Relaxed structures from a DFT study of these cases:
- the reaction O-H* + SiMe3(NEt2) → O-SiMe3* + HNEt2 (SiMe3(NEt2) = (diethylamino)trimethylsilane) on methylated amorphous SiO2 (a model of SiOCH), with 2.8 Si-CH3 and 1.4 OH per nm²
- (diethylamino)trimethylsilane adsorbed on methylated amorphous SiO2 (a model of SiOCH), with 2.8 Si-CH3 and 1.4 OH per nm²

They can include metastable forms and reference structures, such as a clean host or a free molecule. Learned potentials proposed many of the starting structures, and made any amorphous part.

A slab (C11H39NO56Si30), relaxed in r2SCAN+rVV10 with the first 34 atoms held:
137
Lattice="12.0481 0 0 -0.1842 12.0409 0 0 0 32.5" pbc="T T F"
H 6.495 8.504 6
H 1.397 2.37 6.221
H 5.891 4.253 6.189
H 11.44 11.547 6.236
O 0.269 11.59 6.618
O 0.771 2.226 6.933
O 8.161 3.645 7.092
H 10.634 4.226 7.212
Si 6.606 3.958 7.436
Si 6.571 8.685 7.449
Si 0.771 0.764 7.654
O 7.192 10.182 7.744
H 2.94 4.14 7.884
Si 9.444 3.98 8.027
O 5.941 2.668 8.148
O 7.549 7.546 8.092
O 5.076 8.57 8.086
O 2.237 0.405 8.21
O 6.488 5.182 8.481
O 9.145 0.083 8.704
O 11.695 0.874 8.784
O 9.067 5.368 8.81
O 3.884 10.753 8.875
O 9.703 2.679 8.951
Si 7.654 6.183 8.968
Si 7.948 10.878 9
Si 3.326 0.06 9.346
Si 10.2 1.178 9.301
Si 4.285 9.267 9.312
O 8.806 9.659 9.647
O 2.968 8.441 9.835
O 6.863 11.426 10.101
O 5.329 9.28 10.562
O 2.308 11.819 10.685
Si 3.015 4.296 9.329
O 3.014 5.891 9.464
O 4.473 1.163 9.662
Si 5.366 2.515 9.669
O 4.383 3.745 9.99
O 1.801 3.593 10.144
O 7.308 6.461 10.518
Si 2.85 7.021 10.575
O 6.536 2.629 10.806
O 10.325 1.088 10.903
Si 9.196 9.486 11.217
O 1.404 6.786 11.278
O 11.727 3.261 11.537
O 10.669 10.037 11.504
O 4.133 7.031 11.581
Si 1.298 3.309 11.66
O 9.018 7.97 11.72
Si 7.088 11.473 11.714
Si 10.465 2.335 11.926
O 9.039 3.162 11.861
Si 4.97 8.397 11.915
Si 7.58 2.416 12.031
Si 7.676 7.091 11.952
Si 2 0.29 12.132
O 7.935 0.851 12.055
O 8.161 10.348 12.099
O 1.965 1.924 12.21
O 0.311 11.828 12.339
O 6.408 7.96 12.517
O 1.696 4.568 12.634
Si 1.164 6.112 12.74
O 5.854 11.286 12.743
Si 11.423 10.614 12.811
O 3.985 9.248 12.868
O 8.007 5.969 13.042
O 0.259 9.355 13.314
O 2.73 11.609 13.26
O 10.75 1.828 13.415
O 11.708 6.112 13.354
O 7.071 2.763 13.532
O 1.94 7.167 13.721
H 9.216 3.886 13.758
O 10.406 11.251 13.919
Si 3.356 10.277 13.953
Si 1.143 8.465 14.339
Si 5.953 11.267 14.407
Si 10.333 0.728 14.528
O 9.159 4.28 14.639
Si 8.51 5.779 14.58
H 7.053 9.133 14.699
H 8.263 10.41 14.711
O 8.761 1.002 14.82
O 6.21 0.744 14.936
Si 7.377 1.871 14.903
Si 11.318 6.454 14.936
O 2.277 9.479 14.876
O 9.732 6.803 14.957
C 7.262 10.148 15.042
O 4.523 10.723 14.952
H 6.226 5.554 15.445
O 0.093 7.819 15.391
C 7.125 6.093 15.746
H 6.894 7.16 15.744
O 11.234 0.998 15.813
H 11.435 4.132 15.756
H 0.887 5.027 16.063
C 11.844 5.095 16.058
H 7.234 10.156 16.135
H 9.843 9.424 16.446
C 7.232 2.793 16.483
H 6.365 3.454 16.478
H 11.351 0.39 16.611
H 0.117 10.07 16.606
H 8.122 3.371 16.715
H 1.248 11.398 16.683
H 7.379 5.81 16.768
H 11.525 5.301 17.083
H 8.793 0.163 17.296
H 0.9 1.951 17.331
H 7.076 2.052 17.27
C 0.628 10.739 17.299
C 9.883 9.218 17.517
H 2.241 9.362 17.645
H 10.657 8.463 17.673
H 8.925 8.771 17.797
H 2.235 0.982 17.968
N 11.638 11.553 17.956
C 1.307 1.491 18.232
C 1.513 9.924 18.231
C 8.759 11.943 18.346
Si 10.178 10.745 18.542
H 7.831 11.5 18.719
H 0.925 9.214 18.817
C 0.301 0.544 18.871
H 9.104 0.833 18.896
H 1.558 2.281 18.942
H 2.066 10.561 18.925
H 11.492 1.125 19.226
H 0.751 0.082 19.76
C 10.329 10.278 20.349
H 11.145 9.573 20.523
H 9.405 9.804 20.692
H 10.501 11.15 20.984

A slab (C11H39NO56Si30), relaxed in r2SCAN+rVV10 with the first 34 atoms held:
137
Lattice="12.0481 0 0 -0.1842 12.0409 0 0 0 32.5" pbc="T T F"
H 6.495 8.504 6
H 1.397 2.37 6.221
H 5.891 4.253 6.189
H 11.44 11.547 6.236
O 0.269 11.59 6.618
O 0.771 2.226 6.933
O 8.161 3.645 7.092
H 10.634 4.226 7.212
Si 6.606 3.958 7.436
Si 6.571 8.685 7.449
Si 0.771 0.764 7.654
O 7.192 10.182 7.744
H 2.94 4.14 7.884
Si 9.444 3.98 8.027
O 5.941 2.668 8.148
O 7.549 7.546 8.092
O 5.076 8.57 8.086
O 2.237 0.405 8.21
O 6.488 5.182 8.481
O 9.145 0.083 8.704
O 11.695 0.874 8.784
O 9.067 5.368 8.81
O 3.884 10.753 8.875
O 9.703 2.679 8.951
Si 7.654 6.183 8.968
Si 7.948 10.878 9
Si 3.326 0.06 9.346
Si 10.2 1.178 9.301
Si 4.285 9.267 9.312
O 8.806 9.659 9.647
O 2.968 8.441 9.835
O 6.863 11.426 10.101
O 5.329 9.28 10.562
O 2.308 11.819 10.685
Si 3.019 4.298 9.329
O 3.017 5.893 9.466
O 4.472 1.164 9.661
Si 5.367 2.514 9.671
O 4.386 3.747 9.989
O 1.805 3.597 10.144
O 7.306 6.459 10.517
Si 2.847 7.023 10.577
O 6.528 2.62 10.819
O 10.323 1.089 10.901
Si 9.195 9.483 11.216
O 1.401 6.789 11.278
O 11.722 3.271 11.516
O 10.667 10.037 11.5
O 4.129 7.034 11.585
Si 1.293 3.315 11.656
O 9.017 7.967 11.718
Si 7.09 11.471 11.715
O 9.031 3.167 11.847
Si 10.46 2.348 11.91
Si 4.967 8.4 11.918
Si 7.582 2.41 12.038
Si 7.674 7.089 11.951
Si 1.998 0.295 12.13
O 7.943 0.845 12.062
O 8.159 10.342 12.099
O 1.958 1.929 12.207
O 0.309 11.833 12.329
O 6.405 7.958 12.516
O 1.683 4.573 12.635
Si 1.154 6.118 12.741
O 5.857 11.285 12.745
Si 11.423 10.619 12.803
O 3.983 9.253 12.873
O 8.006 5.965 13.04
O 0.262 9.362 13.304
O 2.726 11.614 13.261
O 10.746 1.848 13.397
O 11.695 6.121 13.351
O 7.093 2.746 13.549
O 1.928 7.17 13.726
H 9.227 3.88 13.766
O 10.411 11.263 13.909
Si 3.352 10.284 13.957
Si 1.134 8.473 14.34
Si 5.963 11.247 14.41
Si 10.371 0.743 14.518
O 9.167 4.281 14.642
Si 8.504 5.774 14.579
H 7.079 9.11 14.61
H 8.271 10.395 14.761
O 8.808 1.013 14.866
Si 7.408 1.857 14.921
Si 11.306 6.462 14.932
O 2.267 9.488 14.881
O 6.256 0.717 14.955
O 9.718 6.804 14.964
C 7.258 10.101 15.028
O 4.523 10.728 14.952
H 6.228 5.489 15.436
O 0.073 7.832 15.384
O 11.34 1.029 15.749
H 11.464 4.136 15.734
C 7.104 6.066 15.733
H 6.834 7.124 15.707
H 0.887 5.064 16.081
C 11.843 5.106 16.054
H 7.178 10.037 16.116
H 1.775 0.499 16.417
C 7.243 2.778 16.502
H 6.332 3.375 16.522
H 11.448 0.48 16.592
H 0.139 10.261 16.61
H 8.096 3.416 16.713
H 7.357 5.813 16.763
H 11.496 5.29 17.074
H 10.51 10.141 17.064
H 2.145 10.997 17.081
H 7.162 2.027 17.292
H 8.512 11.791 17.272
C 1.909 12.032 17.329
C 11.511 10.318 17.467
H 3.016 0.459 17.675
H 10.362 2.407 17.784
H 11.823 8.255 17.98
N 11.551 11.695 17.989
C 8.643 11.558 18.331
C 1.031 0.098 18.415
H 8.597 10.473 18.449
C 11.867 9.229 18.468
H 0.939 1.144 18.719
C 10.365 2.107 18.834
H 0.829 9.358 18.86
H 7.79 11.981 18.869
Si 10.41 0.247 18.994
H 9.457 2.495 19.303
H 11.213 2.593 19.322
H 11.175 9.224 19.313
H 1.177 11.584 19.304
C 10.441 11.843 20.801
H 10.37 10.768 20.976
H 11.592 0.138 21.182
H 9.852 0.287 21.404

A slab (C11H39NO56Si30), relaxed in r2SCAN+rVV10 with the first 34 atoms held:
137
Lattice="12.0481 0 0 -0.1842 12.0409 0 0 0 32.5" pbc="T T F"
H 6.495 8.504 6
H 1.397 2.37 6.221
H 5.891 4.253 6.189
H 11.44 11.547 6.236
O 0.269 11.59 6.618
O 0.771 2.226 6.933
O 8.161 3.645 7.092
H 10.634 4.226 7.212
Si 6.606 3.958 7.436
Si 6.571 8.685 7.449
Si 0.771 0.764 7.654
O 7.192 10.182 7.744
H 2.94 4.14 7.884
Si 9.444 3.98 8.027
O 5.941 2.668 8.148
O 7.549 7.546 8.092
O 5.076 8.57 8.086
O 2.237 0.405 8.21
O 6.488 5.182 8.481
O 9.145 0.083 8.704
O 11.695 0.874 8.784
O 9.067 5.368 8.81
O 3.884 10.753 8.875
O 9.703 2.679 8.951
Si 7.654 6.183 8.968
Si 7.948 10.878 9
Si 3.326 0.06 9.346
Si 10.2 1.178 9.301
Si 4.285 9.267 9.312
O 8.806 9.659 9.647
O 2.968 8.441 9.835
O 6.863 11.426 10.101
O 5.329 9.28 10.562
O 2.308 11.819 10.685
Si 3.016 4.3 9.331
O 3.017 5.895 9.465
O 4.473 1.163 9.661
Si 5.366 2.513 9.67
O 4.383 3.744 9.991
O 1.801 3.609 10.156
O 7.305 6.465 10.515
Si 2.853 7.023 10.579
O 6.535 2.621 10.811
O 10.32 1.086 10.905
Si 9.206 9.478 11.211
O 1.411 6.791 11.287
O 11.724 3.258 11.54
O 10.685 10.024 11.475
O 4.138 7.03 11.582
Si 1.296 3.318 11.669
O 9.019 7.966 11.721
Si 7.095 11.463 11.713
Si 10.463 2.334 11.927
O 9.036 3.155 11.867
Si 4.968 8.401 11.918
Si 7.576 2.41 12.039
Si 7.672 7.091 11.952
Si 2.005 0.297 12.133
O 7.928 0.843 12.077
O 8.183 10.352 12.095
O 1.968 1.932 12.211
O 0.311 11.841 12.331
O 6.408 7.967 12.518
O 1.669 4.577 12.654
O 5.862 11.246 12.732
Si 1.147 6.128 12.75
Si 11.432 10.611 12.78
O 3.968 9.242 12.865
O 7.991 5.958 13.034
O 11.678 6.147 13.336
O 0.276 9.366 13.288
O 2.735 11.613 13.258
O 10.752 1.827 13.421
O 7.074 2.763 13.541
O 1.917 7.173 13.745
H 9.2 3.884 13.765
O 10.385 11.243 13.865
Si 3.35 10.276 13.954
Si 1.128 8.486 14.351
Si 5.971 11.23 14.395
Si 10.325 0.693 14.498
O 9.144 4.278 14.646
Si 8.479 5.774 14.578
H 7.073 9.103 14.708
H 8.284 10.377 14.724
O 6.238 0.715 14.901
O 8.794 1.043 14.876
Si 7.374 1.868 14.912
Si 11.28 6.499 14.915
O 9.689 6.814 14.949
O 2.265 9.498 14.885
O 4.535 10.706 14.939
C 7.279 10.12 15.046
H 2.173 2.94 15.224
H 3.799 2.264 15.328
H 6.202 5.479 15.424
O 0.043 7.862 15.377
H 2.391 1.229 15.569
H 11.381 4.183 15.703
C 7.077 6.056 15.728
H 6.803 7.114 15.714
O 11.292 0.733 15.794
C 2.799 2.224 15.766
H 0.861 5.042 15.984
C 11.82 5.13 16.017
H 7.243 10.133 16.139
H 11.298 1.504 16.365
C 7.167 2.767 16.495
H 6.248 3.355 16.5
H 8.006 3.412 16.74
H 4.519 0.414 16.764
H 7.326 5.795 16.757
H 11.537 5.326 17.053
H 7.057 2.011 17.277
H 4.256 4.624 17.424
H 2.56 5.102 17.531
H 2.221 11.415 17.54
Si 2.801 2.614 17.591
H 3.55 10.263 17.668
C 4.345 0.298 17.833
H 0.347 3.053 17.771
C 3.303 4.393 17.906
H 0.727 1.346 18.106
C 3.161 11.206 18.058
H 5.315 0.021 18.267
C 1.056 2.377 18.26
N 3.934 1.582 18.385
H 3.422 4.591 18.974
H 2.938 11.073 19.119
H 1.001 2.58 19.333
H 5.814 3.158 19.646
H 6.338 1.474 19.728
C 4.185 1.746 19.81
C 5.612 2.193 20.114
H 3.487 2.484 20.221
H 3.971 0.81 20.343
H 5.774 2.285 21.19

A slab (C11H39NO56Si30), relaxed in r2SCAN+rVV10 with the first 34 atoms held:
137
Lattice="12.0481 0 0 -0.1842 12.0409 0 0 0 32.5" pbc="T T F"
H 6.495 8.504 6
H 1.397 2.37 6.221
H 5.891 4.253 6.189
H 11.44 11.547 6.236
O 0.269 11.59 6.618
O 0.771 2.226 6.933
O 8.161 3.645 7.092
H 10.634 4.226 7.212
Si 6.606 3.958 7.436
Si 6.571 8.685 7.449
Si 0.771 0.764 7.654
O 7.192 10.182 7.744
H 2.94 4.14 7.884
Si 9.444 3.98 8.027
O 5.941 2.668 8.148
O 7.549 7.546 8.092
O 5.076 8.57 8.086
O 2.237 0.405 8.21
O 6.488 5.182 8.481
O 9.145 0.083 8.704
O 11.695 0.874 8.784
O 9.067 5.368 8.81
O 3.884 10.753 8.875
O 9.703 2.679 8.951
Si 7.654 6.183 8.968
Si 7.948 10.878 9
Si 3.326 0.06 9.346
Si 10.2 1.178 9.301
Si 4.285 9.267 9.312
O 8.806 9.659 9.647
O 2.968 8.441 9.835
O 6.863 11.426 10.101
O 5.329 9.28 10.562
O 2.308 11.819 10.685
Si 3.016 4.298 9.331
O 3.015 5.893 9.46
O 4.473 1.164 9.663
Si 5.366 2.515 9.669
O 4.383 3.745 9.991
O 1.803 3.603 10.156
O 7.309 6.466 10.515
Si 2.854 7.021 10.575
O 6.539 2.628 10.803
O 10.324 1.087 10.905
Si 9.201 9.486 11.215
O 1.412 6.786 11.284
O 11.73 3.256 11.545
O 10.673 10.047 11.492
O 4.141 7.026 11.576
Si 1.301 3.315 11.672
O 9.024 7.971 11.72
Si 7.088 11.467 11.715
Si 10.468 2.331 11.932
O 9.04 3.152 11.879
Si 4.973 8.394 11.915
Si 7.574 2.413 12.036
Si 7.68 7.092 11.95
Si 2.01 0.293 12.133
O 7.927 0.847 12.063
O 8.171 10.352 12.099
O 1.973 1.928 12.217
O 0.32 11.836 12.35
O 6.413 7.963 12.516
O 1.683 4.574 12.653
Si 1.155 6.124 12.749
O 5.857 11.265 12.742
Si 11.426 10.617 12.801
O 3.977 9.231 12.871
O 8.008 5.961 13.029
O 2.747 11.601 13.245
O 11.69 6.136 13.341
O 0.254 9.358 13.306
O 10.765 1.818 13.422
O 7.05 2.764 13.53
H 9.209 3.884 13.734
O 1.925 7.176 13.737
O 10.412 11.26 13.909
Si 3.355 10.267 13.952
Si 1.125 8.476 14.352
Si 5.957 11.25 14.409
Si 10.297 0.719 14.518
O 9.154 4.265 14.62
Si 8.496 5.762 14.572
H 7.064 9.126 14.724
H 8.274 10.402 14.735
O 8.747 1.02 14.825
O 6.198 0.735 14.921
Si 7.351 1.876 14.904
Si 11.296 6.471 14.926
O 2.256 9.501 14.881
O 4.526 10.706 14.948
O 9.706 6.795 14.961
C 7.27 10.144 15.059
H 3.333 1.708 15.24
H 6.242 5.402 15.431
O 0.062 7.835 15.39
H 2.007 0.614 15.58
H 1.751 2.371 15.669
C 7.085 6.033 15.712
H 6.759 7.074 15.651
H 11.346 4.16 15.771
H -0.011 0.853 15.944
O 11.08 0.93 15.916
C 2.462 1.565 15.884
H 3.526 4.628 15.915
H 0.878 4.962 15.882
C 11.849 5.096 16.013
H 7.235 10.159 16.151
C 7.188 2.766 16.495
H 6.213 3.252 16.579
H 7.979 3.485 16.679
H 7.343 5.827 16.752
H 2.917 6.061 16.767
C 3.487 5.135 16.883
H 11.674 5.331 17.065
H 4.507 5.409 17.16
H 7.233 1.999 17.273
H 5.125 0.353 17.439
H 1.846 3.965 17.635
H 3.632 11.235 17.615
Si 2.937 1.488 17.699
C 2.865 4.228 17.939
C 4.201 0.148 17.984
N 3.626 3.005 18.164
H 0.928 0.142 18.315
H 0.603 1.859 18.515
C 1.366 1.087 18.648
H 5.245 4.066 18.948
H 2.753 4.783 18.88
H 4.438 0.024 19.043
H 5.426 2.329 18.964
C 4.703 3.129 19.135
H 1.56 0.999 19.719
C 4.243 3.087 20.591
H 3.776 2.126 20.817
H 3.512 3.87 20.801
H 5.087 3.224 21.271

A slab (C11H39NO56Si30), relaxed in r2SCAN+rVV10 with the first 34 atoms held:
137
Lattice="12.0481 0 0 -0.1842 12.0409 0 0 0 32.5" pbc="T T F"
H 6.495 8.504 6
H 1.397 2.37 6.221
H 5.891 4.253 6.189
H 11.44 11.547 6.236
O 0.269 11.59 6.618
O 0.771 2.226 6.933
O 8.161 3.645 7.092
H 10.634 4.226 7.212
Si 6.606 3.958 7.436
Si 6.571 8.685 7.449
Si 0.771 0.764 7.654
O 7.192 10.182 7.744
H 2.94 4.14 7.884
Si 9.444 3.98 8.027
O 5.941 2.668 8.148
O 7.549 7.546 8.092
O 5.076 8.57 8.086
O 2.237 0.405 8.21
O 6.488 5.182 8.481
O 9.145 0.083 8.704
O 11.695 0.874 8.784
O 9.067 5.368 8.81
O 3.884 10.753 8.875
O 9.703 2.679 8.951
Si 7.654 6.183 8.968
Si 7.948 10.878 9
Si 3.326 0.06 9.346
Si 10.2 1.178 9.301
Si 4.285 9.267 9.312
O 8.806 9.659 9.647
O 2.968 8.441 9.835
O 6.863 11.426 10.101
O 5.329 9.28 10.562
O 2.308 11.819 10.685
Si 3.018 4.297 9.33
O 3.016 5.892 9.465
O 4.473 1.163 9.661
Si 5.368 2.513 9.67
O 4.386 3.745 9.991
O 1.804 3.597 10.147
O 7.309 6.457 10.518
Si 2.846 7.022 10.576
O 6.537 2.619 10.809
O 10.329 1.091 10.904
Si 9.197 9.484 11.214
O 1.4 6.787 11.278
O 11.727 3.267 11.534
O 10.671 10.038 11.49
O 4.129 7.031 11.583
Si 1.298 3.314 11.662
O 9.021 7.968 11.716
Si 7.091 11.471 11.714
Si 10.467 2.34 11.926
O 9.039 3.161 11.863
Si 4.969 8.397 11.915
Si 7.584 2.409 12.033
Si 7.679 7.089 11.951
Si 2.001 0.293 12.132
O 7.948 0.844 12.061
O 8.158 10.34 12.097
O 1.963 1.927 12.209
O 0.312 11.829 12.34
O 6.408 7.955 12.513
O 1.691 4.574 12.636
Si 1.157 6.118 12.743
O 5.855 11.293 12.741
Si 11.414 10.62 12.802
O 3.988 9.251 12.869
O 8.017 5.972 13.043
O 0.239 9.361 13.322
O 2.736 11.615 13.257
O 10.757 1.841 13.419
O 11.703 6.117 13.363
O 7.074 2.751 13.534
O 1.93 7.177 13.72
H 9.217 3.889 13.778
O 10.375 11.265 13.882
Si 3.356 10.282 13.952
Si 1.134 8.475 14.341
Si 5.96 11.252 14.405
Si 10.345 0.732 14.525
Si 8.508 5.789 14.586
H 7.09 9.123 14.55
O 9.153 4.288 14.656
H 8.27 10.408 14.766
O 8.786 1.036 14.87
Si 7.381 1.874 14.914
Si 11.318 6.461 14.946
O 2.27 9.489 14.868
O 4.526 10.724 14.95
O 6.243 0.72 14.953
O 9.73 6.81 14.973
C 7.256 10.099 15.008
H 6.222 5.557 15.438
O 0.09 7.828 15.4
C 7.11 6.115 15.734
H 6.865 7.178 15.698
O 11.289 0.938 15.797
H 11.45 4.136 15.756
H 0.884 5.047 16.095
C 11.841 5.103 16.07
H 7.155 9.994 16.09
H 6.265 3.439 16.418
C 7.169 2.831 16.467
H 11.114 9.993 16.451
H 11.181 0.372 16.624
H 8.015 3.47 16.698
H 1.194 11.643 16.668
H 7.353 5.864 16.767
H 9.459 10.334 16.867
H 11.5 5.298 17.09
H 1.148 9.966 17.223
H 7.035 2.114 17.279
C 10.445 10.162 17.299
H 7.81 11.98 17.363
C 1.238 11.002 17.55
H 10.034 8.072 17.574
H 10.031 2.333 17.744
H 2.224 11.112 18.003
N 10.848 11.403 17.984
C 10.409 8.91 18.165
C 7.957 11.775 18.424
H 11.402 8.64 18.528
H 7.745 10.718 18.597
C 0.161 11.37 18.555
C 10.136 2.038 18.79
Si 9.854 0.204 18.995
H 0.55 0.328 18.954
H 7.398 0.312 18.98
H 9.753 9.041 19.029
H 11.135 2.336 19.115
H 9.415 2.607 19.383
H 0.208 10.68 19.41
C 9.867 11.795 20.803
H 9.745 10.723 20.973
H 11.031 0.042 21.19
H 9.298 0.271 21.403

A slab (C11H39NO56Si30), relaxed in r2SCAN+rVV10 with the first 34 atoms held:
137
Lattice="12.0481 0 0 -0.1842 12.0409 0 0 0 32.5" pbc="T T F"
H 6.495 8.504 6
H 1.397 2.37 6.221
H 5.891 4.253 6.189
H 11.44 11.547 6.236
O 0.269 11.59 6.618
O 0.771 2.226 6.933
O 8.161 3.645 7.092
H 10.634 4.226 7.212
Si 6.606 3.958 7.436
Si 6.571 8.685 7.449
Si 0.771 0.764 7.654
O 7.192 10.182 7.744
H 2.94 4.14 7.884
Si 9.444 3.98 8.027
O 5.941 2.668 8.148
O 7.549 7.546 8.092
O 5.076 8.57 8.086
O 2.237 0.405 8.21
O 6.488 5.182 8.481
O 9.145 0.083 8.704
O 11.695 0.874 8.784
O 9.067 5.368 8.81
O 3.884 10.753 8.875
O 9.703 2.679 8.951
Si 7.654 6.183 8.968
Si 7.948 10.878 9
Si 3.326 0.06 9.346
Si 10.2 1.178 9.301
Si 4.285 9.267 9.312
O 8.806 9.659 9.647
O 2.968 8.441 9.835
O 6.863 11.426 10.101
O 5.329 9.28 10.562
O 2.308 11.819 10.685
Si 3.012 4.296 9.333
O 3.011 5.891 9.469
O 4.475 1.164 9.664
Si 5.368 2.517 9.671
O 4.381 3.744 9.991
O 1.801 3.597 10.159
O 7.304 6.47 10.514
Si 2.854 7.023 10.581
O 6.54 2.644 10.808
O 10.331 1.084 10.903
Si 9.205 9.483 11.211
O 1.418 6.787 11.299
O 10.689 10.02 11.47
O 11.736 3.247 11.57
O 4.142 7.033 11.581
Si 1.308 3.31 11.678
O 9.021 7.97 11.719
Si 7.095 11.471 11.715
Si 10.476 2.314 11.944
O 9.054 3.149 11.887
Si 7.674 7.096 11.949
Si 4.974 8.401 11.919
O 7.936 0.855 12.036
Si 7.582 2.418 12.034
Si 2.01 0.289 12.132
O 8.185 10.36 12.097
O 1.979 1.923 12.225
O 0.321 11.825 12.335
O 6.415 7.975 12.518
O 1.701 4.567 12.655
Si 1.172 6.115 12.762
Si 11.451 10.584 12.775
O 5.873 11.286 12.758
O 3.99 9.245 12.88
O 7.99 5.962 13.027
O 0.302 9.335 13.263
O 2.745 11.606 13.251
O 10.769 1.774 13.427
O 11.71 6.122 13.356
O 7.068 2.754 13.537
H 9.221 3.912 13.686
O 1.948 7.157 13.755
O 10.428 11.2 13.887
Si 3.357 10.275 13.961
Si 1.145 8.468 14.346
Si 5.955 11.272 14.426
Si 10.287 0.651 14.494
O 9.194 4.285 14.578
Si 8.512 5.771 14.56
H 8.248 10.334 14.698
O 8.725 0.924 14.751
H 6.976 9.123 14.796
Si 7.385 1.852 14.899
Si 11.298 6.482 14.931
O 9.71 6.822 14.931
O 2.265 9.498 14.885
O 6.186 0.759 14.952
O 4.518 10.735 14.958
C 7.248 10.143 15.077
H 2.826 1 15.338
H 4.498 3.508 15.3
H 6.25 5.456 15.431
O 0.064 7.853 15.377
H 1.378 2.01 15.477
H 3.095 4.545 15.515
C 7.127 6.029 15.734
H 6.853 7.086 15.741
H 11.353 4.178 15.784
O 11.015 0.845 15.921
H 11.974 0.786 15.962
C 2.143 1.473 16.046
C 3.857 3.975 16.054
H 0.836 5.017 16.079
C 11.798 5.131 16.068
H 7.264 10.203 16.168
C 7.413 2.744 16.499
H 1.693 0.671 16.642
H 8.339 3.298 16.631
H 6.566 3.415 16.625
H 4.463 4.686 16.62
H 7.396 5.75 16.754
Si 3.095 2.659 17.14
H 11.495 5.359 17.092
H 4.999 1.073 17.287
H 7.349 1.981 17.279
H 2.408 5.434 17.823
C 4.406 1.641 18.008
H 11.449 2.532 17.966
N 2.016 3.428 18.25
H 5.082 2.261 18.601
H 3.938 0.923 18.688
C 2.194 4.804 18.692
H 1.455 1.547 18.966
C 11.762 2.798 18.977
C 1.216 2.601 19.147
H 1.243 5.172 19.096
H 11.478 3.836 19.159
H 4.271 4.73 19.311
H 11.21 2.174 19.684
C 3.298 4.993 19.731
H 3.343 6.031 20.069
H 1.497 2.788 20.193
H 3.13 4.361 20.605

A slab (C7H28O56Si30), relaxed in r2SCAN+rVV10 with the first 34 atoms held:
121
Lattice="12.0481 0 0 -0.1842 12.0409 0 0 0 32.5" pbc="T T F"
H 6.495 8.504 6
H 1.397 2.37 6.221
H 5.891 4.253 6.189
H 11.44 11.547 6.236
O 0.269 11.59 6.618
O 0.771 2.226 6.933
O 8.161 3.645 7.092
H 10.634 4.226 7.212
Si 6.606 3.958 7.436
Si 6.571 8.685 7.449
Si 0.771 0.764 7.654
O 7.192 10.182 7.744
H 2.94 4.14 7.884
Si 9.444 3.98 8.027
O 5.941 2.668 8.148
O 7.549 7.546 8.092
O 5.076 8.57 8.086
O 2.237 0.405 8.21
O 6.488 5.182 8.481
O 9.145 0.083 8.704
O 11.695 0.874 8.784
O 9.067 5.368 8.81
O 3.884 10.753 8.875
O 9.703 2.679 8.951
Si 7.654 6.183 8.968
Si 7.948 10.878 9
Si 3.326 0.06 9.346
Si 10.2 1.178 9.301
Si 4.285 9.267 9.312
O 8.806 9.659 9.647
O 2.968 8.441 9.835
O 6.863 11.426 10.101
O 5.329 9.28 10.562
O 2.308 11.819 10.685
Si 3.018 4.299 9.33
O 3.015 5.893 9.469
O 4.473 1.164 9.661
Si 5.367 2.514 9.67
O 4.386 3.746 9.99
O 1.804 3.599 10.148
O 7.307 6.462 10.517
Si 2.849 7.024 10.58
O 6.534 2.621 10.814
O 10.326 1.089 10.902
Si 9.203 9.479 11.211
O 1.405 6.791 11.286
O 11.725 3.269 11.532
O 10.682 10.023 11.474
O 4.133 7.034 11.585
Si 1.297 3.317 11.663
O 9.019 7.966 11.719
Si 7.095 11.467 11.714
Si 10.466 2.341 11.919
O 9.037 3.16 11.86
Si 4.968 8.403 11.92
Si 7.581 2.41 12.037
Si 7.674 7.09 11.953
Si 2.003 0.295 12.132
O 7.94 0.845 12.064
O 8.175 10.347 12.095
O 1.96 1.929 12.21
O 0.314 11.828 12.332
O 6.408 7.964 12.517
O 1.687 4.575 12.641
O 5.865 11.27 12.745
Si 1.159 6.122 12.75
Si 11.427 10.605 12.782
O 3.977 9.253 12.871
O 8.004 5.966 13.04
O 0.26 9.354 13.299
O 2.735 11.621 13.262
O 10.757 1.83 13.407
O 11.701 6.124 13.359
O 7.084 2.753 13.543
O 1.932 7.175 13.735
H 9.22 3.887 13.758
O 10.385 11.245 13.865
Si 3.353 10.285 13.958
Si 1.135 8.478 14.346
Si 5.966 11.247 14.41
Si 10.337 0.707 14.491
O 9.161 4.279 14.64
Si 8.502 5.775 14.581
H 7.063 9.11 14.698
H 8.275 10.382 14.72
O 6.24 0.723 14.938
O 8.793 1.015 14.857
Si 7.391 1.863 14.916
Si 11.306 6.473 14.94
O 2.26 9.504 14.882
O 9.716 6.806 14.961
C 7.271 10.122 15.045
O 4.529 10.72 14.951
H 6.224 5.501 15.434
O 0.072 7.842 15.389
H 11.432 4.153 15.748
C 7.105 6.067 15.736
H 6.844 7.127 15.723
O 11.281 0.881 15.765
H 0.879 5.053 16.073
C 11.836 5.115 16.062
H 7.239 10.124 16.138
C 7.229 2.778 16.497
H 6.334 3.401 16.504
H 8.094 3.394 16.725
H 7.357 5.802 16.764
H 11.706 10.036 16.838
H 1.959 0.293 16.933
H 11.508 5.315 17.085
H 10.02 10.396 17.193
Si 11.578 0.412 17.323
H 7.11 2.031 17.285
C 11.05 10.631 17.476
H 1.507 1.875 17.569
C 1.315 0.803 17.653
H 9.393 1.132 18.225
H 10.552 2.462 18.259
C 10.436 1.389 18.425
H 11.195 10.29 18.504
H 1.618 0.485 18.654
H 10.63 1.19 19.482
